Relaxed structures from a DFT study of Cu on W's site in W (Im-3m)

They can include metastable forms and reference structures, such as a clean host or a free molecule. Learned potentials proposed many of the starting structures, and made any amorphous part.

A periodic cell (CuW215), relaxed in r2SCAN:
216
Lattice="-9.507 9.507 9.507 9.507 -9.507 9.507 9.507 9.507 -9.507" pbc="T T T"
W 7.918 7.918 -7.918
W 6.338 6.338 -6.338
W 9.507 6.34 -6.34
W 6.34 9.507 -6.34
W 4.753 4.753 -4.753
W 7.923 4.756 -4.756
W 11.091 4.756 -4.756
W 4.756 7.923 -4.756
W 7.923 7.923 -4.752
W 4.756 11.091 -4.756
W 3.169 3.169 -3.169
W 6.336 3.169 -3.169
W 9.507 3.169 -3.169
W 12.678 3.169 -3.169
W 3.169 6.336 -3.169
W 6.338 6.338 -3.171
W 9.507 6.339 -3.17
W 3.169 9.507 -3.169
W 6.339 9.507 -3.17
W 3.169 12.678 -3.169
W 1.589 1.589 -1.589
W 4.755 1.584 -1.584
W 7.922 1.584 -1.584
W 11.092 1.584 -1.584
W 14.259 1.584 -1.584
W 1.584 4.755 -1.584
W 4.751 4.751 -1.584
W 7.922 4.753 -1.585
W 11.092 4.753 -1.585
W 1.584 7.922 -1.584
W 4.753 7.922 -1.585
W 7.923 7.923 -1.585
W 1.584 11.092 -1.584
W 4.753 11.092 -1.585
W 1.584 14.259 -1.584
Cu 0 0 0
W 3.127 0 0
W 6.326 0 0
W 9.507 0 0
W 12.688 0 0
W 15.887 0 0
W 0 3.127 0
W 3.167 3.167 0
W 6.337 3.168 0
W 9.507 3.169 0
W 12.677 3.168 0
W 0 6.326 0
W 3.168 6.337 0
W 6.338 6.338 0
W 9.507 6.338 0
W 0 9.507 0
W 3.169 9.507 0
W 6.338 9.507 0
W 0 12.688 0
W 3.168 12.677 0
W 0 15.887 0
W 1.589 -1.589 1.589
W 4.755 -1.584 1.584
W 7.922 -1.584 1.584
W 11.092 -1.584 1.584
W 14.259 -1.584 1.584
W -1.589 1.589 1.589
W 1.589 1.589 1.589
W 4.755 1.584 1.584
W 7.922 1.584 1.584
W 11.092 1.584 1.584
W 14.259 1.584 1.584
W -1.584 4.755 1.584
W 1.584 4.755 1.584
W 4.751 4.751 1.584
W 7.922 4.753 1.585
W 11.092 4.753 1.585
W -1.584 7.922 1.584
W 1.584 7.922 1.584
W 4.753 7.922 1.585
W 7.923 7.923 1.585
W -1.584 11.092 1.584
W 1.584 11.092 1.584
W 4.753 11.092 1.585
W -1.584 14.259 1.584
W 1.584 14.259 1.584
W 0 0 3.127
W 3.169 -3.169 3.169
W 6.336 -3.169 3.169
W 9.507 -3.169 3.169
W 12.678 -3.169 3.169
W 3.167 0 3.167
W 6.337 0 3.168
W 9.507 0 3.169
W 12.677 0 3.168
W -3.169 3.169 3.169
W 0 3.167 3.167
W 3.169 3.169 3.169
W 6.336 3.169 3.169
W 9.507 3.169 3.169
W 12.678 3.169 3.169
W -3.169 6.336 3.169
W 0 6.337 3.168
W 3.169 6.336 3.169
W 6.338 6.338 3.171
W 9.507 6.339 3.17
W -3.169 9.507 3.169
W 0 9.507 3.169
W 3.169 9.507 3.169
W 6.339 9.507 3.17
W -3.169 12.678 3.169
W 0 12.677 3.168
W 3.169 12.678 3.169
W 4.753 -4.753 4.753
W 7.923 -4.756 4.756
W 11.091 -4.756 4.756
W 1.584 -1.584 4.755
W 4.751 -1.584 4.751
W 7.922 -1.585 4.753
W 11.092 -1.585 4.753
W -1.584 1.584 4.755
W 1.584 1.584 4.755
W 4.751 1.584 4.751
W 7.922 1.585 4.753
W 11.092 1.585 4.753
W -4.753 4.753 4.753
W -1.584 4.751 4.751
W 1.584 4.751 4.751
W 4.753 4.753 4.753
W 7.923 4.756 4.756
W 11.091 4.756 4.756
W -4.756 7.923 4.756
W -1.585 7.922 4.753
W 1.585 7.922 4.753
W 4.756 7.923 4.756
W 7.923 7.923 4.752
W -4.756 11.091 4.756
W -1.585 11.092 4.753
W 1.585 11.092 4.753
W 4.756 11.091 4.756
W 6.338 -6.338 6.338
W 9.507 -6.34 6.34
W 3.169 -3.169 6.336
W 6.338 -3.171 6.338
W 9.507 -3.17 6.339
W 0 0 6.326
W 3.168 0 6.337
W 6.338 0 6.338
W 9.507 0 6.338
W -3.169 3.169 6.336
W 0 3.168 6.337
W 3.169 3.169 6.336
W 6.338 3.171 6.338
W 9.507 3.17 6.339
W -6.338 6.338 6.338
W -3.171 6.338 6.338
W 0 6.338 6.338
W 3.171 6.338 6.338
W 6.338 6.338 6.338
W 9.507 6.34 6.34
W -6.34 9.507 6.34
W -3.17 9.507 6.339
W 0 9.507 6.338
W 3.17 9.507 6.339
W 6.34 9.507 6.34
W 7.918 -7.918 7.918
W 4.756 -4.756 7.923
W 7.923 -4.752 7.923
W 1.584 -1.584 7.922
W 4.753 -1.585 7.922
W 7.923 -1.585 7.923
W -1.584 1.584 7.922
W 1.584 1.584 7.922
W 4.753 1.585 7.922
W 7.923 1.585 7.923
W -4.756 4.756 7.923
W -1.585 4.753 7.922
W 1.585 4.753 7.922
W 4.756 4.756 7.923
W 7.923 4.752 7.923
W -7.918 7.918 7.918
W -4.752 7.923 7.923
W -1.585 7.923 7.923
W 1.585 7.923 7.923
W 4.752 7.923 7.923
W 7.918 7.918 7.918
W 6.34 -6.34 9.507
W 3.169 -3.169 9.507
W 6.339 -3.17 9.507
W 0 0 9.507
W 3.169 0 9.507
W 6.338 0 9.507
W -3.169 3.169 9.507
W 0 3.169 9.507
W 3.169 3.169 9.507
W 6.339 3.17 9.507
W -6.34 6.34 9.507
W -3.17 6.339 9.507
W 0 6.338 9.507
W 3.17 6.339 9.507
W 6.34 6.34 9.507
W 4.756 -4.756 11.091
W 1.584 -1.584 11.092
W 4.753 -1.585 11.092
W -1.584 1.584 11.092
W 1.584 1.584 11.092
W 4.753 1.585 11.092
W -4.756 4.756 11.091
W -1.585 4.753 11.092
W 1.585 4.753 11.092
W 4.756 4.756 11.091
W 3.169 -3.169 12.678
W 0 0 12.688
W 3.168 0 12.677
W -3.169 3.169 12.678
W 0 3.168 12.677
W 3.169 3.169 12.678
W 1.584 -1.584 14.259
W -1.584 1.584 14.259
W 1.584 1.584 14.259
W 0 0 15.887
